Relaxed point defects in Sc4ZnSnS12In2 (P21)

Each is one defect in a periodic cell, named by the atoms that it adds and removes. Nearby atoms may have rearranged, and its site needn't be the most stable one. Unless it was free, the lattice is the bulk crystal's, which may come from another functional.

In in place of one Zn atom (In9S48Sc16Sn4Zn3, charge +1), loosely relaxed in r2SCAN:
80
Lattice="-7.6511 0 10.3548 7.6653 0 10.3519 -7.6582 12.5898 0.0014" pbc="T T T"
Sc -4.87 7.72 1.473
S -6.702 7.49 3.319
S -2.896 7.495 3.304
S -2.895 2.258 3.426
S 0.976 2.258 3.426
Sc -2.832 4.88 3.611
In -0.962 2.448 4.916
In -4.786 2.478 4.996
S -6.703 11.231 5.006
S -10.554 11.247 5.098
S -4.795 4.953 5.235
S -0.956 4.919 5.303
In -6.693 8.757 5.402
In -2.86 8.769 5.387
Sc -8.594 11.2 6.68
Sc -4.799 11.229 6.669
S -8.614 8.588 6.921
S -4.779 8.603 6.926
S -0.967 1.217 7.019
S -0.975 8.542 6.951
S -4.781 1.209 7.079
S 2.888 1.226 7.05
S -6.689 11.426 8.522
S -10.511 11.397 8.592
S -2.895 11.399 8.592
S -6.777 3.989 8.732
S -2.806 4.061 8.748
S 0.886 4.054 8.718
Sc -6.76 1.316 8.905
Sc 0.896 1.438 8.859
Sc -2.802 1.457 8.885
Sc 4.857 1.46 8.882
Sn -4.803 3.817 10.062
Sn 2.864 3.855 10.059
S -10.526 7.727 10.149
S -2.883 7.723 10.143
Zn -8.604 3.68 10.216
Zn -0.942 3.71 10.215
S -6.683 7.63 10.201
S 0.976 7.65 10.155
S -0.943 1.393 10.525
S 6.683 1.371 10.545
S 2.866 1.478 10.541
Zn 0.948 9.962 10.479
In -6.708 10.065 10.492
S -4.766 1.45 10.569
Sn -10.562 10.097 10.605
Sn -2.79 10.094 10.601
Sc -0.876 7.589 11.814
Sc -8.603 7.543 11.884
Sc -4.789 7.668 11.888
S -12.52 10.338 11.955
S -8.63 10.294 12.049
S -4.75 10.347 12.022
S -0.862 10.269 11.979
S -8.617 5.009 12.1
S -0.951 5.023 12.094
S -4.77 5.073 12.12
S 2.885 5.097 12.113
S -6.694 7.512 13.682
S -2.847 7.495 13.656
S 0.98 2.238 13.79
S -2.87 2.255 13.777
Sc 0.915 4.857 13.947
Sc -6.743 4.868 13.96
Sc -2.796 4.88 13.958
In -0.95 2.431 15.292
In -4.767 2.499 15.328
S -10.481 11.245 15.45
S -6.695 11.192 15.412
S -4.777 4.972 15.578
S -0.938 4.906 15.66
In -2.874 8.772 15.738
In -6.689 8.719 15.81
Sc -8.544 11.172 17.13
Sc -4.839 11.204 17.123
S -4.756 8.557 17.303
S -0.946 1.199 17.398
S -6.687 11.318 18.98
S -2.791 4.067 19.096

In in place of one Zn atom (In9S48Sc16Sn4Zn3, charge -1), loosely relaxed in r2SCAN:
80
Lattice="-7.6511 0 10.3548 7.6653 0 10.3519 -7.6582 12.5898 0.0014" pbc="T T T"
Sc -4.801 7.894 1.504
S -5.154 10.268 2.012
S -2.895 2.225 3.347
S 0.996 2.204 3.343
S -6.727 7.414 3.332
S -2.902 7.451 3.381
Sc -2.821 4.868 3.548
In -0.949 2.405 4.817
In -4.791 2.442 4.905
S -6.709 11.265 5.064
S -4.798 4.9 5.182
S -0.944 4.859 5.25
In -6.724 8.792 5.338
In -2.87 8.757 5.434
Sc -8.705 11.2 6.696
Sc -4.846 11.189 6.732
S -0.914 1.239 6.939
S -0.934 8.522 6.937
S -8.634 8.572 6.869
S -4.829 8.573 6.916
S -4.842 1.234 7.005
S 2.894 1.199 7.04
S -10.518 11.418 8.413
S -6.736 11.396 8.587
S -2.898 11.385 8.619
Sc -2.813 1.33 8.722
S -6.783 3.976 8.713
S -2.808 4.03 8.661
S 0.892 4.035 8.687
Sc 0.894 1.406 8.826
Sc -6.766 1.293 8.88
Sc 4.851 1.453 8.876
Sn -4.777 3.78 9.996
Zn -0.975 3.681 10.143
Sn 2.855 3.865 10.053
S -2.876 7.704 10.125
Zn -8.6 3.704 10.219
S -6.705 7.697 10.218
S 1.017 7.704 10.161
S -0.972 1.371 10.444
S -10.489 8.307 10.36
S -4.75 1.419 10.496
S 6.681 1.383 10.531
S 2.857 1.479 10.525
Zn 0.998 10.008 10.595
Sn -2.799 10.066 10.618
In -6.792 10.133 10.65
Sn -10.559 10.818 11.199
Sc -0.835 7.58 11.783
Sc -8.64 7.718 11.927
Sc -4.809 7.651 11.86
S -0.951 4.99 12.034
S -0.895 10.246 12.008
S -8.62 5.05 12.073
S -4.761 5.04 12.057
S 2.895 5.138 12.075
S -4.719 10.318 12.059
S -8.33 10.166 12.535
S -2.84 7.429 13.622
S -2.862 2.178 13.729
S 0.965 2.195 13.718
S -6.623 7.411 13.713
Sc -6.741 4.839 13.896
Sc -2.798 4.829 13.901
Sc 0.92 4.836 13.889
In -4.768 2.411 15.276
In -0.944 2.368 15.252
S -2.898 11.208 15.326
S -4.762 4.876 15.532
S -10.495 11.229 15.524
S -6.695 11.231 15.46
S -0.942 4.834 15.61
In -2.882 8.744 15.682
In -6.667 8.759 15.747
Sc -4.743 11.204 17.134
Sc -8.509 11.142 17.18
S -4.749 8.544 17.259
S -0.962 1.181 17.388
S -6.656 11.312 19.028
S -2.795 4.055 19.086

In in place of one Sc atom (In9S48Sc15Sn4Zn4, charge -2), relaxed in r2SCAN:
80
Lattice="-7.6511 0 10.3548 7.6653 0 10.3519 -7.6582 12.5898 0.0014" pbc="T T T"
Sc -4.869 7.731 1.43
S -2.866 7.446 3.246
S -6.636 7.419 3.329
S -2.881 2.203 3.387
S 0.953 2.209 3.374
Sc -2.817 4.861 3.542
In -4.78 2.424 4.946
In -0.959 2.381 4.906
S -6.693 11.264 5.086
S -4.778 4.888 5.186
S -10.541 11.242 5.182
S -0.959 4.85 5.257
In -2.86 8.747 5.308
In -6.667 8.795 5.335
Sc -4.712 11.202 6.741
Sc -8.535 11.139 6.779
S -8.585 8.534 6.882
S -0.975 8.531 6.875
S -4.755 8.557 6.863
S -0.991 1.17 7.021
S 2.847 1.23 6.999
S -4.778 1.193 7.06
S -2.866 11.427 8.421
S -6.663 11.269 8.648
S -10.525 11.385 8.621
Sc 4.872 1.335 8.723
S 0.864 3.914 8.748
S -6.771 3.984 8.696
S -2.812 4.047 8.744
In 0.898 1.214 8.946
Sc -6.758 1.299 8.867
Sc -2.82 1.441 8.883
Sn 2.884 3.778 10.028
Sn -4.816 3.845 10.061
S -10.522 7.735 10.115
Zn -8.629 3.675 10.152
S -6.65 7.712 10.165
S 0.957 7.714 10.161
Zn -0.97 3.706 10.265
S -2.856 8.312 10.332
S 2.947 1.415 10.531
S 6.674 1.369 10.469
S -1.012 1.386 10.587
S -4.786 1.463 10.553
Zn -6.652 10.015 10.61
Zn 0.911 10.021 10.608
Sn -10.495 10.097 10.651
Sn -2.825 10.81 11.191
Sc -8.51 7.604 11.779
Sc -0.93 7.805 11.847
Sc -4.791 7.906 11.854
S -8.612 4.999 12.036
S -12.458 10.33 11.986
S -8.558 10.26 12.01
S -4.77 5.133 12.077
S -0.966 5.083 12.076
S 2.896 5.079 12.054
S -0.577 10.19 12.393
S -5.131 10.266 12.368
S -2.889 2.241 13.714
S 0.999 2.217 13.714
S -6.728 7.42 13.683
S -2.873 7.472 13.7
Sc -6.746 4.848 13.89
Sc -2.808 4.9 13.896
Sc 0.913 4.86 13.884
In -0.945 2.413 15.19
In -4.788 2.46 15.268
S -10.498 11.211 15.344
S -4.792 4.921 15.533
S -6.694 11.247 15.452
S -0.936 4.869 15.607
In -6.711 8.776 15.704
In -2.877 8.775 15.747
Sc -8.646 11.168 17.129
Sc -4.872 11.167 17.171
S -0.884 1.227 17.308
S -4.806 8.54 17.263
S -2.805 4.039 19.031
S -6.72 11.316 19.027

In in place of one Sn atom (In9S48Sc16Sn3Zn4, charge -3), relaxed in r2SCAN:
80
Lattice="-7.6511 0 10.3548 7.6653 0 10.3519 -7.6582 12.5898 0.0014" pbc="T T T"
Sc -4.855 7.624 1.601
S -2.822 7.524 3.342
S -6.743 7.503 3.382
S -2.886 2.249 3.484
S 0.929 2.234 3.454
Sc -2.915 4.908 3.576
In -4.774 2.455 5.046
In -0.975 2.485 5.013
S -6.7 11.185 5.124
S -10.538 11.197 5.192
S -4.782 4.915 5.347
S -0.955 4.953 5.253
In -2.866 8.76 5.429
In -6.694 8.725 5.473
Sc -8.543 11.138 6.839
Sc -4.81 11.198 6.857
S -1.02 1.113 7.026
S 2.863 1.189 6.989
S -8.637 8.502 6.963
S -4.767 8.53 6.975
S -0.958 8.507 6.967
S -4.782 1.15 7.111
S 0.579 3.877 8.312
S -2.885 11.45 8.613
S -6.736 3.958 8.694
S -2.843 4.009 8.723
S -6.689 11.348 8.663
S -10.54 11.351 8.664
Sc 4.8 1.575 8.832
Sc -6.793 1.296 8.93
Sc -2.784 1.416 8.929
Sc 0.936 1.489 8.858
Sn 2.838 4.509 9.492
Zn -8.655 3.723 10.085
Zn -0.898 3.721 10.109
Sn -4.805 3.798 10.065
S -10.547 7.713 10.198
S -6.692 7.67 10.157
S -2.867 7.711 10.172
S 1.013 7.655 10.217
S 2.869 2.012 10.358
S -0.945 1.407 10.549
S 6.66 1.42 10.533
Zn -6.683 9.994 10.525
S -4.781 1.43 10.594
Zn 0.946 9.962 10.592
Sn -10.525 10.072 10.707
In -2.837 10.175 10.683
Sc -8.53 7.582 11.82
Sc -0.918 7.648 11.796
Sc -4.805 7.776 11.784
S -8.645 5.01 12.031
S -0.901 5.012 12.04
S -12.492 10.313 12.04
S -8.533 10.256 12.006
S -4.891 10.303 12.018
S -4.781 5.078 12.092
S -0.837 10.233 12.065
S 2.893 5.118 12.264
S -2.875 7.482 13.644
S -6.68 7.467 13.666
S -2.834 2.245 13.794
S 1.001 2.235 13.835
Sc -6.782 4.855 13.887
Sc -2.755 4.884 13.873
Sc 1.018 4.883 13.915
In -4.769 2.496 15.3
In -0.923 2.487 15.344
S -4.775 4.958 15.505
S -10.513 11.216 15.515
S -6.705 11.171 15.472
S -0.932 4.953 15.599
In -2.864 8.732 15.737
In -6.709 8.706 15.771
Sc -8.598 11.154 17.21
Sc -4.846 11.151 17.177
S -4.778 8.495 17.283
S -0.895 1.139 17.366
S -2.509 3.954 18.675
S -6.689 11.289 19.045

In in place of one Sn atom (In9S48Sc16Sn3Zn4, charge -1), relaxed in r2SCAN:
80
Lattice="-7.6511 0 10.3548 7.6653 0 10.3519 -7.6582 12.5898 0.0014" pbc="T T T"
Sc -4.867 7.738 1.452
S -6.694 7.484 3.309
S -2.876 7.499 3.274
S 0.971 2.249 3.436
S -2.884 2.257 3.435
Sc -2.818 4.905 3.582
In -0.959 2.44 4.939
In -4.782 2.485 4.993
S -6.69 11.241 5.076
S -4.785 4.956 5.218
S -10.523 11.283 5.151
S -0.955 4.912 5.293
In -2.872 8.787 5.348
In -6.683 8.765 5.384
Sc -8.546 11.169 6.78
Sc -4.802 11.206 6.792
S -0.97 8.548 6.901
S -8.619 8.553 6.892
S -4.768 8.561 6.905
S -0.958 1.208 7.048
S -4.776 1.216 7.079
S 2.865 1.229 7.064
S -6.693 11.32 8.636
S -10.533 11.387 8.609
S -2.873 11.407 8.58
S -6.772 3.981 8.729
S 0.879 3.976 8.726
S -2.805 4.036 8.756
Sc -6.76 1.308 8.901
Sc 0.901 1.303 8.901
Sc -2.804 1.434 8.9
Sc 4.855 1.396 8.869
Sn -4.803 3.828 10.079
Sn 2.857 3.809 10.059
S -10.532 7.741 10.134
S -6.695 7.672 10.147
S 0.986 7.671 10.143
Zn -8.61 3.681 10.209
Zn -0.942 3.691 10.231
S -2.875 7.711 10.163
S 6.69 1.372 10.54
Zn -6.684 9.983 10.53
Zn 0.925 9.986 10.521
S -0.965 1.372 10.553
S 2.887 1.443 10.566
S -4.777 1.452 10.574
Sn -10.502 10.108 10.648
In -2.845 10.167 10.687
Sc -8.535 7.613 11.8
Sc -0.924 7.674 11.773
Sc -4.81 7.793 11.782
S -0.822 10.248 12.034
S -12.492 10.34 11.962
S -8.541 10.275 11.991
S -4.899 10.323 12.013
S -8.615 5.021 12.079
S -0.945 5.028 12.092
S -4.785 5.098 12.112
S 2.887 5.091 12.095
S -2.869 7.507 13.638
S -6.695 7.486 13.66
S 0.983 2.248 13.788
S -2.881 2.265 13.785
Sc -6.744 4.883 13.93
Sc -2.806 4.917 13.924
Sc 0.91 4.884 13.925
In -4.776 2.501 15.342
In -0.951 2.453 15.282
S -6.709 11.242 15.427
S -10.517 11.26 15.465
S -0.944 4.923 15.644
S -4.783 4.969 15.569
In -6.701 8.767 15.735
In -2.864 8.809 15.694
Sc -8.59 11.176 17.15
Sc -4.845 11.2 17.127
S -4.771 8.568 17.244
S -0.936 1.22 17.385
S -6.69 11.323 18.988
S -2.804 4.036 19.091
